Relaxed structures from a DFT study of the aqueous equilibrium [Hf(OH)5(H2O)]⁻ ⇌ [Hf(OH)6]²⁻ + H⁺

They can include metastable forms and fragments. Learned potentials proposed many of the starting structures.

A dissolved species (6 H, 1 Hf and 6 O atoms, charge -2, singlet), relaxed in B3LYP-D4 in a continuum of water:
13
pbc="F F F"
Hf 0.005 -0.13 0.052
O -1.595 -0.591 -1.249
O -0.073 1.902 -0.565
O 1.212 -0.839 -1.542
O 0.146 -2.015 0.987
O -1.406 0.281 1.583
O 1.733 0.49 1.096
H -0.285 -2.146 1.842
H 2.077 1.374 0.914
H -1.385 -0.813 -2.166
H -0.812 2.137 -1.141
H 2.167 -0.821 -1.39
H -1.784 1.17 1.579

A dissolved species (6 H, 1 Hf and 6 O atoms, charge -2, singlet), relaxed in B3LYP-D4 in a continuum of water:
13
pbc="F F F"
Hf 0.07 -0.179 0.005
O 0.309 1.386 -1.416
O 1.099 -1.539 -1.247
O 0.186 -1.791 1.37
O -1.191 0.912 1.324
O 1.768 0.687 0.911
O -1.747 -0.73 -0.918
H -0.353 1.413 -2.12
H 1.332 -1.223 -2.13
H -0.223 -1.656 2.235
H -0.738 1.4 2.025
H 2.039 1.572 0.633
H -2.551 -0.254 -0.673

A dissolved species (6 H, 1 Hf and 6 O atoms, charge -2, singlet), relaxed in B3LYP-D4 in a continuum of water:
13
pbc="F F F"
Hf 0.044 0.156 0.092
O -0.109 0.851 2.082
O 1.993 -0.583 0.433
O -0.535 -1.856 0.463
O 0.03 -0.229 -1.999
O -1.996 0.726 0.037
O 0.866 2.012 -0.475
H 0.694 0.83 2.619
H 2.089 -1.489 0.754
H -1.487 -2.024 0.444
H -0.272 -1.11 -2.26
H -2.461 0.579 -0.797
H 1.143 2.136 -1.393

A dissolved species (6 H, 1 Hf and 6 O atoms, charge -2, singlet), relaxed in B3LYP-D4 in a continuum of water:
13
pbc="F F F"
Hf -0.029 -0.169 0.076
O 1.786 0.853 -0.345
O -0.27 -0.987 -1.857
O -1.132 1.462 -0.724
O -0.128 0.719 1.996
O 1.247 -1.771 0.579
O -1.672 -1.28 0.811
H 1.688 1.748 -0.699
H -0.852 -0.534 -2.482
H -1.295 2.194 -0.114
H 0.508 1.424 2.173
H 2.186 -1.703 0.363
H -2.037 -1.956 0.225

A dissolved species (6 H, 1 Hf and 6 O atoms, charge -2, singlet), relaxed in B3LYP-D4 in a continuum of water:
13
pbc="F F F"
Hf 0.047 -0.147 0.1
O 1.491 -0.538 1.59
O -0.645 -2.133 0.261
O -1.4 0.26 -1.4
O 0.767 1.845 -0.041
O -1.379 0.452 1.542
O 1.451 -0.768 -1.357
H 1.237 -0.399 2.512
H -1.391 -2.403 -0.292
H -1.134 0.114 -2.317
H 0.316 2.428 -0.666
H -1.407 1.387 1.785
H 2.047 -0.099 -1.719

A dissolved species (6 H, 1 Hf and 6 O atoms, charge -2, singlet), relaxed in B3LYP-D4 in a continuum of water:
13
pbc="F F F"
Hf -0.047 -0.013 -0.12
O -1.624 1.389 0.083
O 0.439 0.172 1.942
O 1.324 1.535 -0.58
O -1.157 -1.691 0.522
O 1.606 -1.235 -0.629
O -0.871 -0.238 -2.054
H -1.722 1.803 0.951
H 1.058 0.881 2.165
H 0.985 2.439 -0.517
H -1.04 -1.991 1.434
H 1.479 -2.19 -0.548
H -0.431 -0.861 -2.648

A dissolved species (6 H, 1 Hf and 6 O atoms, charge -2, singlet), relaxed in B3LYP-D4 in a continuum of water:
13
pbc="F F F"
Hf 0.06 0.111 0.037
O -1.507 1.259 -0.801
O 1.015 1.889 0.659
O -0.9 -1.679 -0.588
O 1.168 0.203 -1.766
O -1.055 0.005 1.833
O 1.641 -1.014 0.882
H 0.762 2.255 1.517
H 1.593 -1.976 0.805
H -2.247 0.78 -1.197
H -0.669 -0.493 2.566
H -0.637 -2.035 -1.448
H 0.775 0.695 -2.499

A dissolved species (6 H, 1 Hf and 6 O atoms, charge -2, singlet), relaxed in B3LYP-D4 in a continuum of water:
13
pbc="F F F"
Hf 0.147 0.128 0.004
O 2.261 0.129 0.068
O 0.108 -1.978 -0.284
O -0.07 0.196 -2.095
O 0.43 2.224 0.015
O 0.109 -0.151 2.097
O -1.956 0.351 0.228
H 2.691 -0.737 0.091
H 0.174 -2.513 0.518
H -0.329 -0.612 -2.557
H -0.368 2.768 -0.012
H -0.748 -0.287 2.521
H -2.448 0.481 -0.594

A dissolved species with 12 outer waters (30 H, 1 Hf and 18 O atoms, charge -2, singlet), relaxed in B3LYP-D4 in a continuum of water:
49
pbc="F F F"
Hf 0.177 -0.346 -0.377
O 0.838 -0.122 1.621
O 1.986 -1.361 -0.871
O -0.594 -2.321 -0.102
O -0.58 -0.403 -2.373
O -1.652 0.471 0.312
O 1.065 1.458 -0.959
H 1.76 -0.403 1.755
H 1.952 -2.333 -0.813
H -1.338 -2.356 0.527
H -0.879 -1.284 -2.662
H -2.212 0.803 -0.413
H 1.221 1.572 -1.911
O 1.218 0.843 -3.967
H 2.047 0.382 -3.711
H 0.518 0.354 -3.458
O 1.297 3.761 0.312
H 1.239 2.901 -0.206
H 2.216 4.052 0.216
O 3.677 -0.925 1.189
H 3.115 -1.063 0.376
H 4.127 -0.081 1.038
O -0.904 -0.605 3.648
H -0.21 -0.515 2.941
H -1.383 0.243 3.566
O -2.73 1.202 -2.347
H -3.498 0.67 -2.602
H -1.948 0.586 -2.436
O 3.452 -0.529 -2.927
H 3.704 -1.31 -3.441
H 2.919 -0.885 -2.156
O 1.285 -4.192 -0.209
H 0.53 -3.551 -0.073
H 1.695 -4.285 0.663
O -2.79 -1.576 1.732
H -2.512 -0.814 1.161
H -2.223 -1.44 2.52
O -1.438 -3.24 -2.476
H -1.134 -2.966 -1.564
H -0.733 -3.815 -2.808
O -1.935 1.912 2.565
H -1.009 2.234 2.682
H -1.881 1.395 1.712
O 0.791 2.389 2.681
H 1.005 2.966 1.911
H 0.854 1.47 2.307
O -3.672 3.987 2.215
H -4.386 3.839 2.853
H -3.047 3.23 2.357

A dissolved species with 12 outer waters (30 H, 1 Hf and 18 O atoms, charge -2, singlet), relaxed in B3LYP-D4 in a continuum of water:
49
pbc="F F F"
Hf 0.257 -0.629 0.099
O -0.345 -0.365 2.123
O 2.21 -1.155 0.791
O -0.142 -2.75 0.212
O 0.751 -0.896 -1.928
O -1.784 -0.291 -0.328
O 0.867 1.345 -0.09
H 0.281 -0.679 2.789
H 2.365 -2.106 0.935
H -1.052 -2.943 0.493
H 0.635 -1.797 -2.276
H -2.085 -0.205 -1.255
H 1.317 1.819 0.638
O -3.104 -2.377 0.741
H -3.202 -2.171 1.683
H -2.662 -1.569 0.353
O 2.865 0.107 3.029
H 3.817 -0.017 3.158
H 2.643 -0.406 2.193
O -2.72 0.127 -3.006
H -1.839 0.463 -3.32
H -3.287 0.912 -2.966
O 0.186 -3.819 -2.216
H 0.056 -3.479 -1.283
H 1.019 -4.312 -2.185
O -3.021 1.803 0.795
H -2.469 1.986 1.59
H -2.578 1.005 0.389
O -0.018 3.074 -1.924
H -0.943 3.289 -1.668
H 0.311 2.459 -1.208
O -0.198 0.914 -3.655
H -0.134 1.746 -3.127
H 0.199 0.224 -3.048
O -1.246 1.985 2.936
H -1.669 1.844 3.796
H -0.886 1.084 2.669
O -2.652 3.645 -1.151
H -3.281 3.404 -1.848
H -2.811 2.983 -0.424
O 1.912 -4.073 1.234
H 1.08 -3.658 0.859
H 2.261 -4.621 0.516
O 2.236 2.597 2.091
H 3.049 3.001 1.753
H 2.524 1.73 2.474
O 4.156 0.177 -0.511
H 3.445 -0.341 -0.043
H 3.685 0.939 -0.879

A dissolved species with 12 outer waters (30 H, 1 Hf and 18 O atoms, charge -2, singlet), relaxed in B3LYP-D4 in a continuum of water:
49
pbc="F F F"
Hf -0.328 -0.066 -0.397
O -0.707 0.597 1.52
O 1.644 -0.737 0.093
O -0.771 -2.136 -0.101
O 0.125 -0.441 -2.477
O -2.358 0.203 -0.884
O 0.255 1.917 -0.861
H -0.021 1.022 2.07
H 1.823 -1.629 -0.251
H -1.684 -2.409 -0.272
H 0.396 -1.353 -2.659
H -2.58 0.087 -1.825
H 0.621 2.086 -1.742
O -0.891 4.125 0.179
H -0.477 3.309 -0.212
H -0.146 4.618 0.552
O 2.072 1.207 -3.254
H 1.352 0.543 -3.037
H 2.289 1.063 -4.186
O 1.331 -3.527 -0.979
H 1.548 -4.18 -0.298
H 0.478 -3.11 -0.671
O 1.575 1.621 3.018
H 1.845 0.676 3.004
H 1.95 1.999 2.186
O 2.051 -1.126 2.668
H 2.949 -1.47 2.785
H 1.945 -0.977 1.676
O -0.097 -2.997 2.396
H -0.334 -2.725 1.47
H 0.676 -2.432 2.608
O -3.903 -1.341 0.82
H -3.382 -0.81 0.17
H -3.343 -1.326 1.628
O 2.422 2.688 0.598
H 3.064 2.095 0.149
H 1.585 2.473 0.109
O -2.174 -0.068 -3.82
H -1.288 -0.233 -3.387
H -2.457 -0.935 -4.145
O 3.674 0.687 -0.976
H 2.964 0.129 -0.555
H 3.27 0.922 -1.84
O -2.134 -1.108 3.031
H -1.632 -0.416 2.518
H -1.527 -1.877 2.979
O -3.852 2.185 0.162
H -3.287 1.463 -0.227
H -4.528 1.712 0.667

A dissolved species with 12 outer waters (30 H, 1 Hf and 18 O atoms, charge -2, singlet), relaxed in B3LYP-D4 in a continuum of water:
49
pbc="F F F"
Hf 0.676 0.573 0.028
O 0.593 1.247 2.026
O 2.526 -0.261 0.591
O -0.274 -1.305 0.357
O 1.035 0.065 -1.979
O -1.322 1.256 -0.269
O 1.411 2.502 -0.513
H 1.443 1.363 2.477
H 3.049 -0.723 -0.077
H -1.144 -1.409 -0.054
H 0.421 -0.537 -2.449
H -1.388 2.213 -0.44
H 1.741 2.564 -1.428
O -0.648 -2.45 2.755
H -1.442 -2.997 2.656
H -0.505 -2.041 1.854
O -3.052 0.571 1.694
H -2.422 0.868 0.98
H -2.468 0.429 2.476
O -1.17 0.139 3.709
H -1.035 -0.816 3.522
H -0.488 0.582 3.126
O -3.734 -1.785 0.535
H -3.487 -0.966 1.044
H -3.09 -2.454 0.815
O 1.073 -3.481 -0.371
H 0.59 -2.654 -0.072
H 1.066 -4.069 0.398
O 3.764 1.319 2.406
H 3.383 0.693 1.733
H 3.609 2.204 2.008
O 3.086 3.743 1.136
H 3.797 4.112 0.592
H 2.464 3.299 0.485
O 2.072 2.046 -3.358
H 1.687 1.23 -2.91
H 3.011 1.843 -3.482
O -2.862 -0.375 -1.77
H -3.22 -0.962 -1.069
H -2.307 0.279 -1.262
O -0.711 4.159 -0.539
H 0.116 3.599 -0.543
H -0.783 4.502 -1.441
O -0.909 -1.566 -3.308
H -0.804 -2.501 -3.02
H -1.648 -1.205 -2.761
O -0.48 -4.207 -2.478
H 0.075 -4.023 -1.675
H -1.29 -4.612 -2.135

A dissolved species with 12 outer waters (30 H, 1 Hf and 18 O atoms, charge -2, singlet), relaxed in B3LYP-D4 in a continuum of water:
49
pbc="F F F"
Hf 0.094 -0.445 0.017
O 0.149 0.029 2.064
O 2.144 -0.953 0.001
O -0.258 -2.523 0.35
O -0.285 -0.801 -2.058
O -1.974 -0.022 0.277
O 0.744 1.467 -0.607
H 1.035 0.23 2.4
H 2.374 -1.874 0.214
H -1.042 -2.675 0.908
H -0.517 -1.724 -2.265
H -2.504 -0.079 -0.531
H 1.499 1.461 -1.217
O -1.173 -1.242 3.967
H -0.658 -0.725 3.274
H -1.588 -0.569 4.527
O -0.613 3.343 2.851
H -1.265 3.085 2.145
H -0.831 4.261 3.069
O 3.242 0.691 1.96
H 2.899 0.101 1.244
H 2.779 1.545 1.814
O -2.836 -2.091 1.872
H -2.348 -1.876 2.698
H -2.613 -1.326 1.284
O -1.185 3.057 -1.617
H -1.649 2.388 -2.168
H -0.421 2.532 -1.255
O -2.22 0.817 -2.99
H -1.503 0.194 -2.677
H -2.128 0.843 -3.954
O 2.019 -3.817 0.828
H 1.117 -3.412 0.679
H 2.135 -4.441 0.098
O 3.409 0.399 -1.995
H 3.011 -0.146 -1.268
H 2.779 0.291 -2.74
O -0.712 -3.722 -2.002
H -0.575 -3.343 -1.087
H -1.65 -3.96 -2.035
O 1.383 0.102 -3.921
H 1.523 -0.618 -4.553
H 0.742 -0.267 -3.243
O -2.354 2.583 0.898
H -2.02 2.928 0.038
H -2.249 1.601 0.774
O 1.75 3.029 1.359
H 0.983 3.182 1.955
H 1.362 2.493 0.617

A dissolved species with 12 outer waters (30 H, 1 Hf and 18 O atoms, charge -2, singlet), relaxed in B3LYP-D4 in a continuum of water:
49
pbc="F F F"
Hf 0.141 -0.239 -0.361
O -0.119 -0.07 1.713
O 2.079 -1.058 -0.092
O -0.517 -2.263 -0.479
O 0.281 -0.202 -2.487
O -1.873 0.429 -0.471
O 1.012 1.691 -0.489
H 0.686 -0.112 2.252
H 2.117 -2.025 0.017
H -1.421 -2.386 -0.137
H 0.125 -1.059 -2.921
H -2.119 0.761 -1.35
H 1.61 1.795 -1.251
O 1.421 -3.927 0.265
H 0.628 -3.384 -0.008
H 1.631 -4.469 -0.509
O 2.997 -0.009 2.287
H 2.706 -0.422 1.436
H 2.811 0.946 2.152
O -2.354 -0.339 5.663
H -2.398 -0.384 4.673
H -2.876 -1.096 5.966
O -1.533 1.686 -3.274
H -1.308 2.422 -2.665
H -0.857 0.991 -3.059
O 4.206 -0.139 -1.381
H 4.675 0.426 -0.748
H 3.422 -0.502 -0.869
O -3.279 -1.721 0.478
H -3.11 -1.512 1.419
H -2.872 -0.938 0.027
O -0.781 3.555 -1.264
H -0.253 4.31 -1.563
H -0.114 2.894 -0.926
O -0.329 -3.072 -3.032
H -1.224 -3.148 -3.393
H -0.459 -2.828 -2.072
O 2.47 1.278 -3.084
H 1.677 0.69 -2.969
H 3.167 0.831 -2.556
O 2.24 2.638 1.676
H 1.782 2.323 0.842
H 2.964 3.203 1.369
O -2.446 -0.435 2.935
H -2.897 0.354 2.561
H -1.527 -0.352 2.54
O -3.256 1.768 1.393
H -4.174 1.794 1.086
H -2.752 1.307 0.661
